Relaxed structures: Fm-3m SnTe(110) on I4/mmm Sr2ZnN2(001)

3 cells of SnTe(110) on 6 of Sr2ZnN2(001), with [1-1-2] along [010]; the film is strained by +5.0% and −1.0% in the plane and −2.0% along its normal. The learned potential PET-MAD placed the film on the substrate, for up to three pairs of terminations. DFT then relaxed up to 6 Å on each side of the interface, with the rest of the substrate held and the rest of the film rigid, and the same atoms of each slab alone.

The interface (48 N, 30 Sn, 48 Sr, 30 Te and 24 Zn atoms), relaxed in r2SCAN+rVV10:
180
Lattice="7.6824 0 0 0 11.5236 0 0 0 60.48" pbc="T T F"
Sr 0.005 0.002 7.166
Sr 3.846 0.002 7.166
Sr 0.005 3.843 7.166
Sr 3.846 3.843 7.166
Sr 0.005 7.684 7.166
Sr 3.846 7.684 7.166
N 1.924 1.92 7.456
N 5.765 1.92 7.456
N 1.924 5.762 7.456
N 5.765 5.762 7.456
N 1.924 9.603 7.456
N 5.765 9.603 7.456
Zn 1.922 1.922 9.276
Zn 5.764 1.922 9.276
Zn 1.922 5.763 9.276
Zn 5.764 5.763 9.276
Zn 1.922 9.604 9.276
Zn 5.764 9.604 9.276
N 1.92 1.92 11.1
N 5.761 1.92 11.1
N 1.92 5.762 11.1
N 5.761 5.762 11.1
N 1.92 9.603 11.1
N 5.761 9.603 11.1
Sr 3.837 0 11.282
Sr 7.678 0 11.282
Sr 3.837 3.841 11.282
Sr 7.678 3.841 11.282
Sr 3.837 7.682 11.282
Sr 7.678 7.682 11.282
Sr 1.921 1.921 13.627
Sr 5.762 1.921 13.627
Sr 1.921 5.762 13.627
Sr 5.762 5.762 13.627
Sr 1.921 9.603 13.627
Sr 5.762 9.603 13.627
N 0 0 13.823
N 3.841 0 13.823
N 0 3.841 13.823
N 3.841 3.841 13.823
N 0 7.682 13.823
N 3.841 7.682 13.823
Zn 0 0 15.649
Zn 3.841 0 15.649
Zn 0 3.841 15.649
Zn 3.841 3.841 15.649
Zn 0 7.682 15.649
Zn 3.841 7.682 15.649
N 0 0 17.475
N 3.841 0 17.475
N 0 3.841 17.475
N 3.841 3.841 17.475
N 0 7.682 17.475
N 3.841 7.682 17.475
Sr 1.921 1.921 17.671
Sr 5.762 1.921 17.671
Sr 1.921 5.762 17.671
Sr 5.762 5.762 17.671
Sr 1.921 9.603 17.671
Sr 5.762 9.603 17.671
Sr 0 0 20.019
Sr 3.841 0 20.019
Sr 0 3.841 20.019
Sr 3.841 3.841 20.019
Sr 0 7.682 20.019
Sr 3.841 7.682 20.019
N 1.921 1.921 20.215
N 5.762 1.921 20.215
N 1.921 5.762 20.215
N 5.762 5.762 20.215
N 1.921 9.603 20.215
N 5.762 9.603 20.215
Zn 1.921 1.921 22.041
Zn 5.762 1.921 22.041
Zn 1.921 5.762 22.041
Zn 5.762 5.762 22.041
Zn 1.921 9.603 22.041
Zn 5.762 9.603 22.041
N 1.921 1.921 23.867
N 5.762 1.921 23.867
N 1.921 5.762 23.867
N 5.762 5.762 23.867
N 1.921 9.603 23.867
N 5.762 9.603 23.867
Sr 0 0 24.063
Sr 3.841 0 24.063
Sr 0 3.841 24.063
Sr 3.841 3.841 24.063
Sr 0 7.682 24.063
Sr 3.841 7.682 24.063
Sr 1.93 1.902 26.421
Sr 5.745 1.907 26.432
Sr 1.931 5.77 26.436
Sr 5.747 5.774 26.429
Sr 1.905 9.601 26.405
Sr 5.768 9.594 26.404
N -0.001 0.005 26.525
N 3.837 3.838 26.513
N 7.68 7.67 26.545
N 3.842 0.003 26.578
N 3.835 7.672 26.573
N 7.678 3.837 26.903
Zn 7.628 0.008 28.346
Zn 3.837 3.839 28.335
Zn 0.025 7.651 28.37
Zn 3.82 7.73 28.394
Zn 3.818 11.448 28.397
Zn 0.01 3.824 28.708
N 7.572 0.051 30.143
N 3.837 3.838 30.128
N 0.032 7.592 30.172
N 3.848 7.715 30.205
N 3.758 11.447 30.21
Sr 1.925 1.76 30.474
Sr 5.701 5.902 30.529
Sr 5.531 1.759 30.596
N 0.008 3.804 30.605
Sr 1.815 9.59 30.645
Sr 5.734 9.581 30.609
Sr 2.116 5.877 30.654
Sn 7.593 3.824 32.653
Te 2.314 2.251 33.643
Te 7.402 9.913 33.636
Te 4.842 6.089 33.718
Sn 4.979 0.171 33.808
Sn 2.532 7.847 33.79
Sn 1.003 0.326 35.657
Te 6.07 2.115 35.731
Sn 3.619 4.101 35.705
Te 1.072 6.153 35.661
Sn 6.27 7.968 35.688
Te 3.565 9.912 35.717
Sn 4.967 0.246 38.012
Te 2.249 2.231 37.997
Sn 7.487 4.015 38.044
Te 4.841 6.066 38.004
Sn 2.347 7.807 38.006
Te 7.398 9.938 37.999
Sn 0.985 0.303 40.146
Te 6.107 2.224 40.146
Sn 3.546 4.144 40.146
Te 0.985 6.065 40.146
Sn 6.107 7.986 40.146
Te 3.546 9.906 40.146
Sn 4.826 0.303 42.341
Te 2.265 2.224 42.341
Sn 7.387 4.144 42.341
Te 4.826 6.065 42.341
Sn 2.265 7.986 42.341
Te 7.387 9.906 42.341
Sn 0.985 0.303 44.536
Te 6.107 2.224 44.536
Sn 3.546 4.144 44.536
Te 0.985 6.065 44.536
Sn 6.107 7.986 44.536
Te 3.546 9.906 44.536
Sn 4.826 0.303 46.731
Te 2.265 2.224 46.731
Sn 7.387 4.144 46.731
Te 4.826 6.065 46.731
Sn 2.265 7.986 46.731
Te 7.387 9.906 46.731
Sn 0.985 0.303 48.926
Te 6.107 2.224 48.926
Sn 3.546 4.144 48.926
Te 0.985 6.065 48.926
Sn 6.107 7.986 48.926
Te 3.546 9.906 48.926
Sn 4.824 0.312 51.324
Te 2.307 2.21 51.259
Sn 7.385 4.154 51.324
Te 4.867 6.051 51.259
Sn 2.263 7.995 51.324
Te 7.428 9.892 51.259
Sn 0.839 0.438 53.224
Sn 3.4 4.279 53.224
Sn 5.961 8.121 53.224
Te 6.168 2.152 53.314
Te 1.046 5.993 53.314
Te 3.607 9.834 53.314

The strained slab of Fm-3m SnTe(110) alone (30 Sn and 30 Te atoms), relaxed in r2SCAN+rVV10:
60
Lattice="7.6824 0 0 0 11.5236 0 0 0 33.6" pbc="T T F"
Te 2.295 2.249 6.932
Te 4.856 6.09 6.932
Te 7.417 9.932 6.932
Sn 5.066 0.088 7.058
Sn 7.627 3.929 7.058
Sn 2.505 7.771 7.058
Sn 1.075 0.236 8.91
Sn 3.636 4.077 8.91
Sn 6.197 7.918 8.91
Te 6.126 2.19 9.013
Te 1.005 6.032 9.013
Te 3.566 9.873 9.013
Te 2.289 2.237 11.343
Te 4.85 6.079 11.344
Te 7.411 9.92 11.344
Sn 4.991 0.114 11.392
Sn 7.552 3.955 11.392
Sn 2.43 7.796 11.392
Sn 1.026 0.261 13.481
Te 6.148 2.181 13.481
Sn 3.587 4.102 13.481
Te 1.026 6.023 13.481
Sn 6.148 7.943 13.481
Te 3.587 9.864 13.481
Sn 4.867 0.261 15.676
Te 2.307 2.181 15.676
Sn 7.428 4.102 15.676
Te 4.867 6.023 15.676
Sn 2.307 7.943 15.676
Te 7.428 9.864 15.676
Sn 1.026 0.261 17.87
Te 6.148 2.181 17.87
Sn 3.587 4.102 17.87
Te 1.026 6.023 17.87
Sn 6.148 7.943 17.87
Te 3.587 9.864 17.87
Sn 4.867 0.261 20.065
Te 2.307 2.181 20.065
Sn 7.428 4.102 20.065
Te 4.867 6.023 20.065
Sn 2.307 7.943 20.065
Te 7.428 9.864 20.065
Sn 1.026 0.261 22.26
Te 6.148 2.181 22.26
Sn 3.587 4.102 22.26
Te 1.026 6.023 22.26
Sn 6.148 7.943 22.26
Te 3.587 9.864 22.26
Te 2.348 2.167 24.593
Te 4.908 6.008 24.593
Te 7.469 9.85 24.593
Sn 4.865 0.27 24.659
Sn 7.426 4.111 24.659
Sn 2.304 7.952 24.659
Sn 0.88 0.396 26.558
Te 6.209 2.11 26.649
Sn 3.441 4.237 26.558
Te 1.087 5.951 26.649
Sn 6.002 8.078 26.558
Te 3.648 9.792 26.649
